Relaxed point defects in Cu2Ga2Te3S (C2)

Each is one defect in a periodic cell, named by the atoms that it adds and removes. Nearby atoms may have rearranged, and its site needn't be the most stable one. Unless it was free, the lattice is the bulk crystal's, which may come from another functional.

One interstitial B atom (BCu12Ga12S6Te18, charge +1), relaxed in r2SCAN+rVV10:
49
Lattice="-3.8806 8.7555 -5.2172 3.8806 8.7555 5.2172 5.1234 0 -10.4421" pbc="T T T"
Te 2.501 7.153 -11.918
Te 2.49 12.997 -11.664
Cu 0.735 8.935 -11.266
Te 4.999 4.325 -10.444
Te 5.146 10.102 -10.337
B 1.189 7.338 -10.002
Cu 2.803 5.92 -9.677
Cu 3.31 11.748 -9.623
Te 1.293 10.254 -9.165
Ga 5.556 14.18 -8.587
Ga 5.667 2.728 -8.45
Ga 5.74 8.429 -8.377
Ga 1.812 7.912 -8.045
S 3.971 7.019 -7.893
S 3.875 1.34 -7.836
S 3.814 12.921 -7.769
Ga 2.025 14.326 -7.265
Ga 2.043 2.636 -7.162
Te -0.068 7.141 -6.41
Te 6.356 10.047 -6.42
Te -0.06 13.034 -6.355
Cu -2.014 8.763 -6.06
Cu 4.445 5.853 -6.02
Cu 4.28 11.509 -6.032
Te 2.428 9.891 -5.375
Te 2.529 4.33 -5.195
Te 2.76 15.795 -5.079
Cu 7.148 8.759 -4.363
Cu 0.794 11.599 -4.402
Cu 0.684 5.919 -4.306
Te 5.199 7.17 -3.965
Te -1.27 10.102 -4.016
Te 5.064 12.798 -3.962
Ga 3.086 8.581 -3.265
Ga 3.055 2.779 -3.147
Ga 3.053 14.11 -2.918
S 1.301 1.357 -2.572
S 1.287 7.202 -2.548
S 1.205 12.833 -2.541
Ga -0.564 2.65 -1.984
Ga -0.412 8.675 -2.011
Ga -0.556 14.29 -2.046
Te 3.879 9.992 -1.185
Cu 1.813 5.858 -0.793
Cu 1.939 11.606 -0.774
Te -0.013 15.916 -0.05
Cu 4.718 8.763 0.89
Te 2.744 7.146 1.215
Te 2.659 12.994 1.243

One interstitial B atom (BCu12Ga12S6Te18, charge -1), loosely relaxed in r2SCAN+rVV10:
49
Lattice="-3.8806 8.7555 -5.2172 3.8806 8.7555 5.2172 5.1234 0 -10.4421" pbc="T T T"
Te 2.505 7.215 -11.654
Te 2.443 12.943 -11.623
Cu 0.789 9.085 -11.439
Te 5.102 4.462 -10.37
Te 5.096 10.044 -10.374
Cu 3.234 11.625 -9.594
Cu 3.122 5.9 -9.54
Te 1.266 10.065 -9.126
Ga 5.762 2.734 -8.488
Ga 5.644 8.453 -8.376
Ga 5.695 14.403 -8.433
S 3.854 1.509 -7.95
S 3.958 12.921 -7.901
S 3.801 7.169 -7.792
Ga 2.174 14.275 -7.324
Ga 1.974 2.753 -7.239
Cu -2.077 8.114 -7.141
Ga 2.002 8.487 -7.144
Te 6.387 10.074 -6.431
Te 0.067 7.034 -6.31
Te 0.068 13.05 -6.346
Cu 4.418 5.854 -6.075
Cu 4.459 11.679 -6.063
Te 2.672 16.276 -5.788
Te 2.583 4.306 -5.168
Te 2.588 10.126 -5.15
Cu 7.19 8.777 -4.377
Cu 0.596 11.566 -4.287
Cu 0.766 5.853 -4.164
Te 5.24 7.132 -4.054
Te -1.343 9.934 -4.105
Te 5.025 13.047 -3.981
B 2.016 15.956 -3.743
Ga 3.132 2.778 -3.105
Ga 3.229 8.541 -3.133
Ga 2.803 14.21 -3.053
S 1.373 7.251 -2.525
S 1.252 1.618 -2.431
S 1.129 12.73 -2.41
Ga -0.521 8.553 -2.043
Ga -0.604 2.836 -1.883
Ga -0.582 14.239 -1.937
Te 3.874 10.059 -1.073
Cu 1.958 5.886 -0.828
Cu 1.893 11.564 -0.648
Te 0.069 15.957 -0.066
Cu 4.587 8.741 1.191
Te 2.615 7.113 1.311
Te 2.646 13.041 1.284

One interstitial B atom (BCu12Ga12S6Te18, atomic moments summing to 0.7 μB), loosely relaxed in r2SCAN+rVV10:
49
Lattice="-3.8806 8.7555 -5.2172 3.8806 8.7555 5.2172 5.1234 0 -10.4421" pbc="T T T"
Te 2.518 7.217 -11.641
Te 2.444 12.93 -11.616
Cu 0.815 9.107 -11.44
Te 5.093 4.412 -10.393
Te 5.096 10.065 -10.36
Cu 3.131 5.882 -9.534
Cu 3.252 11.668 -9.54
Te 1.3 10.076 -9.134
Ga 5.764 2.723 -8.485
Ga 5.682 8.483 -8.376
Ga 5.691 14.425 -8.421
S 3.85 1.503 -7.946
S 3.903 13.016 -7.851
S 3.847 7.163 -7.808
Ga 2.059 14.318 -7.304
Ga 1.989 2.757 -7.233
Ga 2.035 8.476 -7.173
Cu -2.089 8.159 -7.121
Te 6.373 10.09 -6.418
Te 0.065 7.053 -6.307
Te 0.01 13.028 -6.341
Cu 4.431 5.85 -6.076
Cu 4.443 11.717 -6.062
Te 2.749 16.278 -5.674
Te 2.571 4.328 -5.174
Te 2.584 10.127 -5.182
Cu 7.188 8.785 -4.378
Cu 0.597 11.551 -4.299
Cu 0.744 5.855 -4.145
Te 5.236 7.152 -4.053
Te -1.343 9.929 -4.11
Te 5.019 13.056 -3.963
B 2.032 15.903 -3.67
Ga 3.198 8.541 -3.166
Ga 3.158 2.771 -3.146
Ga 2.811 14.156 -2.964
S 1.265 1.56 -2.553
S 1.355 7.262 -2.516
S 1.112 12.7 -2.41
Ga -0.526 8.581 -2.03
Ga -0.596 2.785 -1.918
Ga -0.588 14.221 -1.929
Te 3.865 10.059 -1.114
Cu 1.914 5.876 -0.825
Cu 1.895 11.562 -0.64
Te 0.051 15.958 -0.073
Cu 4.654 8.695 1.026
Te 2.648 7.093 1.299
Te 2.633 13.038 1.288

One interstitial B atom (BCu12Ga12S6Te18, charge +2, atomic moments summing to 0.7 μB), loosely relaxed in r2SCAN+rVV10:
49
Lattice="-3.8806 8.7555 -5.2172 3.8806 8.7555 5.2172 5.1234 0 -10.4421" pbc="T T T"
Te 2.516 7.123 -11.9
Te 2.478 12.942 -11.653
Cu 0.671 8.887 -11.52
Te 4.988 4.369 -10.449
Te 5.159 10.08 -10.385
B 1.105 7.636 -9.993
Cu 3.237 11.585 -9.638
Cu 2.581 6.334 -9.44
Te 1.299 9.931 -9.159
Ga 5.566 14.151 -8.582
Ga 5.685 2.767 -8.508
Ga 5.764 8.444 -8.414
S 3.849 1.415 -7.942
S 3.898 7.159 -7.774
S 3.784 12.873 -7.84
Ga 2.034 14.301 -7.272
Ga 2.018 2.667 -7.204
Ga 2.073 8.426 -7.087
Te 6.402 10.032 -6.455
Te -0.063 7.115 -6.372
Te -0.05 12.965 -6.421
Cu -2.011 8.72 -6.061
Cu 4.451 11.622 -6.078
Cu 4.451 5.819 -6.035
Te 2.556 4.277 -5.194
Te 2.581 10.106 -5.144
Te 2.701 15.871 -5.105
Cu 7.143 8.746 -4.39
Cu 0.696 11.669 -4.354
Cu 0.696 5.856 -4.305
Te 5.218 7.14 -3.981
Te -1.275 10.086 -4.043
Te 5.149 12.921 -3.988
Ga 3.066 2.667 -3.196
Ga 3.139 8.477 -3.152
Ga 3.089 14.174 -3.014
S 1.29 1.326 -2.553
S 1.284 7.173 -2.568
S 1.238 12.897 -2.535
Ga -0.541 2.675 -1.976
Ga -0.445 8.639 -2.046
Ga -0.57 14.281 -2.01
Te 3.878 10.012 -1.171
Cu 1.833 5.801 -0.834
Cu 1.926 11.614 -0.8
Te -0.018 15.904 -0.024
Cu 4.655 8.753 0.912
Te 2.725 7.087 1.204
Te 2.653 12.96 1.233

One interstitial B atom (BCu12Ga12S6Te18, charge +2, atomic moments summing to 0.7 μB), loosely relaxed in HSE06:
49
Lattice="-3.8806 8.7555 -5.2172 3.8806 8.7555 5.2172 5.1234 0 -10.4421" pbc="T T T"
Te 2.5 7.13 -11.884
Te 2.484 12.94 -11.662
Cu 0.658 8.919 -11.558
Te 5.111 15.89 -10.452
Te 4.956 4.359 -10.448
Te 5.167 10.063 -10.378
B 1.099 7.642 -10.047
Cu 3.223 11.562 -9.643
Cu 2.587 6.331 -9.453
Te 1.29 9.862 -9.144
Ga 5.566 14.154 -8.58
Ga 5.685 2.786 -8.511
Ga 5.776 8.447 -8.418
S 3.835 1.463 -7.96
S 3.906 7.18 -7.778
S 3.787 12.897 -7.849
Ga 2.043 14.303 -7.267
Ga 2.003 2.677 -7.204
Ga 2.083 8.405 -7.061
Te 6.411 10.03 -6.471
Te -0.051 7.105 -6.386
Te -0.03 12.947 -6.446
Cu -2.005 8.718 -6.059
Cu 4.454 11.615 -6.079
Cu 4.454 5.816 -6.028
Te 2.562 4.248 -5.192
Te 2.59 10.078 -5.139
Te 2.74 15.852 -5.098
Cu 7.138 8.743 -4.394
Cu 0.697 11.66 -4.353
Cu 0.702 5.852 -4.297
Te 5.209 7.137 -3.958
Te -1.29 10.09 -4.022
Te 5.139 12.926 -3.976
Ga 3.072 2.65 -3.208
Ga 3.143 8.478 -3.142
Ga 3.104 14.181 -3.01
S 1.288 1.353 -2.555
S 1.278 7.208 -2.558
S 1.236 12.944 -2.545
Ga -0.544 2.68 -1.968
Ga -0.448 8.655 -2.033
Ga -0.58 14.294 -1.999
Te 3.879 10.02 -1.183
Cu 1.828 5.778 -0.837
Cu 1.922 11.624 -0.804
Cu 4.657 8.746 0.908
Te 2.716 7.072 1.209
Te 2.644 12.967 1.258

One interstitial B atom (BCu12Ga12S6Te18, charge +1), loosely relaxed in HSE06:
49
Lattice="-3.8806 8.7555 -5.2172 3.8806 8.7555 5.2172 5.1234 0 -10.4421" pbc="T T T"
Te 2.483 7.158 -11.907
Te 2.486 12.993 -11.677
Cu 0.714 8.951 -11.281
Te 4.994 4.303 -10.441
Te 5.153 10.086 -10.335
B 1.198 7.328 -10.029
Cu 2.837 5.89 -9.69
Cu 3.297 11.729 -9.625
Te 1.273 10.228 -9.15
Ga 5.555 14.186 -8.581
Ga 5.666 2.732 -8.451
Ga 5.754 8.432 -8.39
Ga 1.819 7.89 -8.068
S 3.98 7.049 -7.897
S 3.86 1.38 -7.843
S 3.816 12.943 -7.774
Ga 2.03 14.33 -7.265
Ga 2.027 2.647 -7.155
Te -0.044 7.143 -6.429
Te 6.362 10.049 -6.446
Te -0.038 13.032 -6.362
Cu -2.008 8.753 -6.064
Cu 4.438 5.858 -6.011
Cu 4.262 11.492 -6.026
Te 2.409 9.838 -5.397
Te 2.535 4.304 -5.192
Te 2.801 15.767 -5.072
Cu 7.139 8.762 -4.368
Cu 0.81 11.577 -4.403
Cu 0.692 5.918 -4.306
Te -1.286 10.096 -3.996
Te 5.187 7.171 -3.941
Te 5.054 12.812 -3.944
Ga 3.09 8.599 -3.273
Ga 3.061 2.784 -3.143
Ga 3.062 14.12 -2.909
S 1.299 1.395 -2.564
S 1.286 7.238 -2.546
S 1.199 12.875 -2.548
Ga -0.573 2.659 -1.982
Ga -0.411 8.684 -2.005
Ga -0.567 14.3 -2.027
Te 3.884 9.993 -1.196
Cu 1.814 5.847 -0.798
Cu 1.939 11.611 -0.775
Te -0.015 15.9 -0.033
Cu 4.728 8.758 0.897
Te 2.745 7.132 1.227
Te 2.647 13.003 1.266

One interstitial B atom (BCu12Ga12S6Te18, atomic moments summing to 0.7 μB), loosely relaxed in HSE06:
49
Lattice="-3.8806 8.7555 -5.2172 3.8806 8.7555 5.2172 5.1234 0 -10.4421" pbc="T T T"
Te 2.525 7.212 -11.663
Te 2.442 12.923 -11.637
Cu 0.827 9.116 -11.433
Te 5.097 4.388 -10.392
Te 5.093 10.044 -10.363
Cu 3.128 5.877 -9.537
Cu 3.253 11.67 -9.541
Te 1.296 10.075 -9.107
Ga 5.761 2.713 -8.492
Ga 5.699 8.482 -8.383
Ga 5.698 14.429 -8.428
S 3.84 1.525 -7.941
S 3.854 7.196 -7.813
S 3.902 13.053 -7.849
Ga 2.049 14.322 -7.306
Ga 1.984 2.756 -7.224
Ga 2.033 8.474 -7.163
Cu -2.085 8.166 -7.121
Te 6.382 10.089 -6.44
Te 0.015 13.019 -6.365
Te 0.067 7.056 -6.317
Cu 4.429 5.853 -6.076
Cu 4.442 11.719 -6.056
Te 2.746 16.274 -5.676
Te 2.565 4.311 -5.181
Te 2.582 10.107 -5.18
Cu 7.184 8.779 -4.38
Cu 0.588 11.542 -4.303
Cu 0.748 5.861 -4.144
Te -1.369 9.905 -4.116
Te 5.216 7.156 -4.023
Te 5.004 13.052 -3.931
B 2.046 15.898 -3.681
Ga 3.158 2.769 -3.157
Ga 3.19 8.551 -3.164
Ga 2.815 14.163 -2.948
S 1.268 1.576 -2.559
S 1.348 7.297 -2.509
S 1.112 12.723 -2.406
Ga -0.539 8.59 -2.038
Ga -0.596 2.783 -1.921
Ga -0.587 14.222 -1.91
Te 3.888 10.044 -1.132
Cu 1.915 5.876 -0.821
Cu 1.903 11.549 -0.636
Te 0.063 15.951 -0.065
Cu 4.661 8.688 1.003
Te 2.658 7.079 1.329
Te 2.632 13.038 1.296

One interstitial B atom (BCu12Ga12S6Te18, charge -1), loosely relaxed in HSE06:
49
Lattice="-3.8806 8.7555 -5.2172 3.8806 8.7555 5.2172 5.1234 0 -10.4421" pbc="T T T"
Te 2.514 7.208 -11.673
Te 2.442 12.938 -11.646
Cu 0.792 9.084 -11.43
Te 5.102 4.437 -10.365
Te 5.093 10.024 -10.38
Cu 3.228 11.62 -9.596
Cu 3.121 5.895 -9.536
Te 1.257 10.061 -9.101
Ga 5.758 2.723 -8.495
Ga 5.665 8.467 -8.383
Ga 5.7 14.414 -8.445
S 3.845 1.53 -7.943
S 3.958 12.958 -7.906
S 3.814 7.211 -7.8
Ga 2.157 14.27 -7.328
Ga 1.968 2.748 -7.229
Cu -2.059 8.113 -7.145
Ga 1.999 8.487 -7.137
Te 6.399 10.075 -6.446
Te 0.067 13.034 -6.371
Te 0.083 7.025 -6.311
Cu 4.414 5.857 -6.081
Cu 4.462 11.689 -6.056
Te 2.655 16.278 -5.807
Te 2.577 4.286 -5.175
Te 2.589 10.106 -5.151
Cu 7.185 8.769 -4.376
Cu 0.591 11.559 -4.29
Cu 0.771 5.852 -4.152
Te -1.363 9.913 -4.11
Te 5.224 7.128 -4.029
Te 5.015 13.046 -3.946
B 2.036 15.955 -3.762
Ga 3.129 2.772 -3.117
Ga 3.227 8.547 -3.134
Ga 2.808 14.219 -3.042
S 1.367 7.289 -2.515
S 1.257 1.644 -2.417
S 1.126 12.757 -2.407
Ga -0.535 8.566 -2.049
Ga -0.605 2.839 -1.885
Ga -0.583 14.246 -1.925
Te 3.9 10.038 -1.088
Cu 1.952 5.878 -0.826
Cu 1.903 11.549 -0.653
Te 0.078 15.956 -0.066
Cu 4.593 8.742 1.201
Te 2.614 7.099 1.333
Te 2.64 13.037 1.292

One interstitial B atom (BCu12Ga12S6Te18, charge +3), loosely relaxed in HSE06:
49
Lattice="-3.8806 8.7555 -5.2172 3.8806 8.7555 5.2172 5.1234 0 -10.4421" pbc="T T T"
Te 2.561 7.138 -11.692
Te 2.502 12.943 -11.61
Cu 0.591 8.676 -11.197
Te 5.028 15.974 -10.41
Te 4.619 3.831 -10.334
Cu 3.18 5.963 -9.549
Cu 3.299 11.695 -9.502
Te 1.358 10.06 -9.202
Te 1.407 4.162 -9.022
Ga 5.427 8.2 -8.76
Ga 5.644 14.372 -8.414
Ga 5.749 2.542 -8.269
S 3.854 1.307 -7.668
S 3.756 7.13 -7.716
S 3.88 13.024 -7.743
Ga 2.01 14.343 -7.258
Ga 1.967 8.557 -7.205
Ga 2.053 2.603 -6.97
Te 6.489 9.966 -6.754
Te -0.039 7.072 -6.469
Te -0.067 12.98 -6.437
Cu -2.036 8.665 -6.065
Cu 4.492 5.842 -5.982
Cu 4.696 11.68 -6.003
Te 2.661 10.149 -5.236
Te 2.556 15.891 -5.234
Te 2.612 4.286 -5.109
B 6.595 11.373 -5.026
Cu 0.705 5.843 -4.358
Cu 6.975 9.288 -4.4
Cu 0.731 11.679 -4.376
Te -1.234 10.051 -4.055
Te 5.284 7.239 -3.994
Ga 3.195 2.643 -3.185
Ga 3.168 8.532 -3.247
Ga 2.947 14.37 -3.205
S 1.395 1.26 -2.665
S 1.295 7.263 -2.688
S 1.234 13 -2.584
Ga -0.355 2.625 -2.273
Ga -0.543 8.536 -2.078
Ga -0.584 14.315 -1.939
Te 3.801 10.034 -1.211
Cu 2.172 6.117 -1.012
Cu 1.904 11.685 -0.854
Te -0.013 10.092 -0.028
Cu 4.553 8.695 0.821
Te 2.606 13.027 1.188
Te 2.581 7.087 1.279

One interstitial O atom (Cu12Ga12OS6Te18, charge -2), loosely relaxed in r2SCAN+rVV10:
49
Lattice="-3.8806 8.7555 -5.2172 3.8806 8.7555 5.2172 5.1234 0 -10.4421" pbc="T T T"
Te 2.482 12.959 -11.659
Te 2.525 7.125 -11.639
Cu 0.667 8.843 -11.246
Te 5.139 4.232 -10.419
Te 5.135 10.043 -10.417
Te 5.134 15.97 -10.418
Cu 3.335 5.86 -9.557
Cu 3.3 11.68 -9.611
Te 1.482 4.205 -9.123
Te 1.365 10.077 -9.123
Ga 5.736 2.615 -8.433
Ga 5.684 8.479 -8.35
Ga 5.702 14.334 -8.428
S 3.939 12.978 -7.888
S 3.909 1.288 -7.834
S 3.88 7.118 -7.772
Ga 2.079 2.613 -7.207
Ga 1.971 8.373 -7.192
Ga 2.16 14.092 -6.756
Te -0.116 6.985 -6.585
Te 6.304 10.076 -6.387
Cu -1.928 8.71 -6.057
Cu 4.459 5.856 -5.96
Cu 4.304 11.785 -5.936
Te 2.574 4.211 -5.202
Te 2.575 9.945 -5.201
O 2.567 13.045 -5.194
Te 2.577 16.198 -5.197
Cu 0.843 11.78 -4.468
Cu 0.688 5.861 -4.439
Cu 7.069 8.713 -4.344
Te -1.154 10.073 -4.016
Te 5.264 6.982 -3.815
Ga 2.986 14.089 -3.638
Ga 3.068 2.614 -3.2
Ga 3.18 8.375 -3.209
S 1.242 1.29 -2.566
S 1.27 7.12 -2.629
S 1.207 12.975 -2.505
Ga -0.584 2.621 -1.967
Ga -0.532 8.482 -2.047
Ga -0.554 14.333 -1.968
Te 3.666 4.203 -1.283
Te 3.787 10.074 -1.275
Cu 1.817 5.864 -0.843
Cu 1.848 11.673 -0.787
Cu 4.484 8.84 0.851
Te 2.625 7.122 1.242
Te 2.665 12.961 1.257

One interstitial O atom (Cu12Ga12OS6Te18), loosely relaxed in r2SCAN+rVV10:
49
Lattice="-3.8806 8.7555 -5.2172 3.8806 8.7555 5.2172 5.1234 0 -10.4421" pbc="T T T"
Te 2.465 7.144 -11.683
Te 2.486 12.993 -11.647
Cu 0.563 8.808 -11.339
Cu 3.237 5.872 -9.608
Cu 3.26 11.68 -9.595
Te 1.316 10.062 -9.24
Ga 5.818 2.718 -8.485
Ga 5.636 8.484 -8.416
Ga 5.639 14.351 -8.438
S 4.052 1.371 -7.934
S 3.808 13.026 -7.852
S 3.813 7.151 -7.833
Ga 2.271 2.741 -7.39
Ga 1.977 14.386 -7.291
Ga 2.005 8.518 -7.239
Te -0.09 7.171 -6.484
Te 6.367 10.068 -6.469
Te -0.08 12.996 -6.492
Cu -2.014 8.807 -6.087
Cu 4.449 11.716 -6.117
Cu 4.418 5.878 -6.037
Te 2.53 4.24 -5.272
Te 2.491 16.046 -5.292
Te 2.61 10.097 -5.223
Cu 0.605 5.779 -4.479
Cu 7.159 8.802 -4.403
Cu 0.763 11.719 -4.449
Te 5.145 7.233 -3.998
Te -1.153 10.085 -4.048
Te 5.155 13.032 -4.043
Ga 3.083 14.435 -3.285
Ga 3.109 2.66 -3.245
Ga 2.935 8.413 -3.185
S 1.15 7.034 -2.686
S 1.259 13.079 -2.703
S 1.265 1.335 -2.641
Ga -0.564 2.661 -2.053
Ga -0.588 8.468 -2.077
O 5.126 9.987 -2.104
Ga -0.569 14.341 -2.001
Te 3.431 9.916 -1.121
Cu 1.831 5.825 -0.901
Cu 1.791 11.801 -0.95
Te 0.007 10.071 -0.051
Te -0.025 4.274 -0.036
Te 0.004 15.968 -0.018
Cu 4.425 8.742 0.909
Te 2.547 7.07 1.231
Te 2.552 12.96 1.191

One interstitial O atom (Cu12Ga12OS6Te18, charge -1, atomic moments summing to 0.8 μB), loosely relaxed in r2SCAN+rVV10:
49
Lattice="-3.8806 8.7555 -5.2172 3.8806 8.7555 5.2172 5.1234 0 -10.4421" pbc="T T T"
Te 2.536 7.161 -11.661
Te 2.489 12.968 -11.654
Cu 0.645 8.835 -11.24
Te 5.137 10.059 -10.415
Te 5.137 15.99 -10.416
Cu 3.344 5.892 -9.595
Cu 3.287 11.671 -9.612
Te 1.502 4.24 -9.1
Te 1.346 10.069 -9.123
Ga 5.762 2.637 -8.437
Ga 5.704 14.351 -8.425
Ga 5.651 8.493 -8.348
S 3.941 12.973 -7.888
S 3.933 1.289 -7.835
S 3.871 7.113 -7.777
Ga 2.1 2.601 -7.2
Ga 1.951 8.346 -7.216
Ga 2.152 14.049 -6.772
Te -0.128 6.971 -6.582
Te 6.263 10.082 -6.359
Cu -1.924 8.717 -6.075
Cu 4.462 5.861 -5.966
Cu 4.284 11.821 -5.884
Te 2.575 4.22 -5.202
Te 2.579 9.888 -5.202
O 2.568 12.926 -5.196
Te 2.577 16.131 -5.204
Cu 0.872 11.825 -4.512
Cu 0.684 5.86 -4.434
Cu 7.069 8.715 -4.324
Te -1.113 10.084 -4.04
Te 5.277 6.968 -3.818
Ga 2.991 14.054 -3.624
Ga 3.05 2.598 -3.205
Ga 3.2 8.346 -3.185
S 1.216 1.288 -2.568
S 1.276 7.117 -2.625
S 1.205 12.975 -2.505
Ga -0.614 2.638 -1.965
Ga -0.501 8.498 -2.045
Ga -0.557 14.354 -1.966
Te 3.638 4.235 -1.299
Te 3.808 10.069 -1.277
Cu 1.804 5.898 -0.807
Cu 1.859 11.666 -0.789
Te 0.016 4.243 0.02
Cu 4.508 8.829 0.838
Te 2.615 7.16 1.265
Te 2.654 12.968 1.251

One interstitial O atom (Cu12Ga12OS6Te18), loosely relaxed in HSE06:
49
Lattice="-3.8806 8.7555 -5.2172 3.8806 8.7555 5.2172 5.1234 0 -10.4421" pbc="T T T"
Te 2.475 7.149 -11.697
Te 2.501 12.992 -11.675
Cu 0.558 8.808 -11.34
Cu 3.24 5.873 -9.606
Cu 3.268 11.67 -9.606
Te 1.309 10.055 -9.219
Ga 5.825 2.719 -8.492
Ga 5.643 8.489 -8.419
Ga 5.64 14.357 -8.44
S 4.051 1.405 -7.935
S 3.81 13.049 -7.859
S 3.815 7.189 -7.834
Ga 2.264 2.748 -7.384
Ga 1.977 14.382 -7.285
Ga 1.999 8.52 -7.238
Te -0.081 7.166 -6.508
Te 6.375 10.068 -6.49
Te -0.072 12.988 -6.513
Cu -2.017 8.799 -6.089
Cu 4.446 11.713 -6.114
Cu 4.425 5.882 -6.038
Te 2.535 4.239 -5.263
Te 2.49 16.022 -5.295
Te 2.603 10.068 -5.227
Cu 0.591 5.777 -4.479
Cu 7.151 8.798 -4.398
Cu 0.765 11.718 -4.445
Te 5.13 7.223 -3.966
Te -1.159 10.081 -4.034
Te 5.148 13.036 -4.026
Ga 3.09 14.438 -3.289
Ga 3.115 2.66 -3.249
Ga 2.933 8.407 -3.2
S 1.141 7.066 -2.687
S 1.259 13.114 -2.7
S 1.268 1.363 -2.641
Ga -0.597 8.474 -2.07
O 5.126 10.005 -2.089
Ga -0.565 2.659 -2.043
Ga -0.575 14.356 -2.002
Te 3.434 9.89 -1.139
Cu 1.8 11.8 -0.954
Cu 1.833 5.823 -0.906
Te -0.019 4.26 -0.036
Te 0.035 10.035 -0.05
Te 0 15.944 -0.014
Cu 4.429 8.727 0.915
Te 2.524 7.072 1.243
Te 2.536 12.944 1.215

One interstitial O atom (Cu12Ga12OS6Te18, charge -1, atomic moments summing to 0.8 μB), loosely relaxed in HSE06:
49
Lattice="-3.8806 8.7555 -5.2172 3.8806 8.7555 5.2172 5.1234 0 -10.4421" pbc="T T T"
Te 2.586 7.186 -11.694
Te 2.493 12.959 -11.63
Cu 0.699 8.885 -11.311
Te 5.093 4.233 -10.433
Te 5.133 10.032 -10.383
Te 5.175 15.943 -10.369
Cu 3.25 5.869 -9.578
Cu 3.299 11.701 -9.535
Te 1.363 10.06 -9.133
Ga 5.75 2.698 -8.437
Ga 5.7 8.419 -8.393
Ga 5.704 14.317 -8.373
S 3.92 1.373 -7.871
S 3.871 7.125 -7.785
S 3.919 12.992 -7.772
Ga 2.058 2.657 -7.272
Ga 1.972 8.375 -7.217
Ga 2.104 14.097 -6.72
Te -0.08 6.96 -6.607
Te 6.437 9.94 -6.427
Cu -1.881 8.695 -6.051
Cu 4.502 11.575 -6.05
Cu 4.45 5.86 -5.956
Te 2.56 4.193 -5.227
Te 2.59 9.966 -5.238
Te 2.675 16.177 -5.222
O 2.178 13.155 -5.049
Cu 0.796 11.912 -4.495
Cu 0.694 5.865 -4.425
Cu 7.094 8.657 -4.282
Te -1.112 10.156 -4.037
Te 5.247 12.949 -4.003
Te 5.243 6.953 -3.779
Ga 2.934 14.109 -3.576
Ga 3.053 2.536 -3.29
Ga 3.217 8.416 -3.231
S 1.256 1.257 -2.59
S 1.304 7.194 -2.645
S 1.198 12.967 -2.385
Ga -0.469 8.545 -2.051
Ga -0.542 2.595 -1.974
Ga -0.565 14.343 -1.916
Te 3.598 4.192 -1.406
Te 3.841 10.062 -1.292
Cu 1.771 5.866 -0.853
Cu 1.89 11.623 -0.704
Cu 4.525 8.764 0.816
Te 2.642 7.066 1.255
Te 2.67 12.959 1.318

One interstitial O atom (Cu12Ga12OS6Te18, charge -2), loosely relaxed in HSE06:
49
Lattice="-3.8806 8.7555 -5.2172 3.8806 8.7555 5.2172 5.1234 0 -10.4421" pbc="T T T"
Te 2.545 7.123 -11.664
Te 2.482 12.96 -11.676
Cu 0.673 8.836 -11.246
Te 5.135 10.022 -10.419
Te 5.135 15.952 -10.421
Cu 3.343 5.862 -9.562
Cu 3.292 11.675 -9.611
Te 1.482 4.203 -9.116
Te 1.351 10.071 -9.102
Ga 5.729 2.616 -8.426
Ga 5.683 8.491 -8.352
Ga 5.709 14.34 -8.437
S 3.939 13.015 -7.897
S 3.898 1.313 -7.832
S 3.878 7.16 -7.776
Ga 2.071 2.618 -7.203
Ga 1.96 8.376 -7.182
Ga 2.158 14.079 -6.736
Te -0.097 6.958 -6.621
Te 6.33 10.07 -6.401
Cu -1.907 8.69 -6.063
Cu 4.456 5.867 -5.957
Cu 4.316 11.776 -5.944
Te 2.573 4.191 -5.2
Te 2.573 9.933 -5.202
O 2.569 13.047 -5.198
Te 2.575 16.184 -5.201
Cu 0.833 11.779 -4.458
Cu 0.692 5.871 -4.441
Cu 7.055 8.691 -4.335
Te -1.177 10.07 -3.997
Te 5.246 6.959 -3.78
Ga 2.987 14.079 -3.663
Ga 3.079 2.616 -3.195
Ga 3.189 8.378 -3.22
S 1.251 1.312 -2.567
S 1.272 7.161 -2.622
S 1.21 13.014 -2.498
Ga -0.579 2.617 -1.975
Ga -0.534 8.49 -2.045
Ga -0.561 14.339 -1.961
Te 3.664 4.206 -1.285
Te 3.799 10.071 -1.298
Cu 1.807 5.867 -0.835
Cu 1.856 11.671 -0.786
Te 0.014 4.2 0.021
Cu 4.478 8.835 0.847
Te 2.605 7.124 1.268
Te 2.666 12.961 1.276

One interstitial N atom (Cu12Ga12NS6Te18, charge -3), loosely relaxed in r2SCAN+rVV10:
49
Lattice="-3.8806 8.7555 -5.2172 3.8806 8.7555 5.2172 5.1234 0 -10.4421" pbc="T T T"
Te 2.668 13.116 -11.759
Te 2.572 7.196 -11.638
Cu 0.679 8.905 -11.409
Te 5.084 4.331 -10.475
Te 5.077 10.174 -10.473
Te 4.928 15.964 -10.251
Cu 3.209 11.773 -9.671
Cu 3.204 5.863 -9.558
Te 1.339 10.094 -9.191
Ga 5.621 8.543 -8.498
Ga 5.767 2.765 -8.439
Ga 5.63 14.383 -8.373
S 3.867 1.515 -7.84
S 3.867 7.186 -7.841
S 3.865 12.943 -7.837
Ga 2.1 14.387 -7.306
Ga 1.963 2.764 -7.248
Ga 2.113 8.54 -7.182
Cu -2.167 8.289 -6.491
Te 6.403 10.097 -6.489
Te 0.15 7.171 -6.376
Te -0.006 13.056 -6.431
Cu 4.529 5.86 -6.124
Cu 4.529 11.774 -6.004
Te 2.792 15.972 -5.427
Te 2.644 4.332 -5.212
Te 2.656 10.174 -5.211
Cu 0.587 11.496 -4.453
Cu 0.774 5.856 -4.311
Cu 7.055 8.907 -4.271
Te -1.387 9.938 -4.167
Te 5.16 7.196 -4.045
Te 5.066 13.12 -3.921
Ga 3.15 2.737 -3.182
Ga 3.143 8.582 -3.154
Ga 2.74 14.456 -3.09
S 1.308 1.45 -2.617
S 1.3 7.254 -2.624
S 1.305 12.579 -2.624
N 1.298 15.602 -2.615
Ga -0.145 14.447 -2.156
Ga -0.536 2.736 -2.065
Ga -0.54 8.585 -2.088
Te 3.995 9.938 -1.075
Cu 1.832 5.855 -0.939
Cu 2.024 11.501 -0.795
Te 2.456 7.172 1.127
Te 2.618 13.059 1.186
Cu 4.763 8.308 1.285
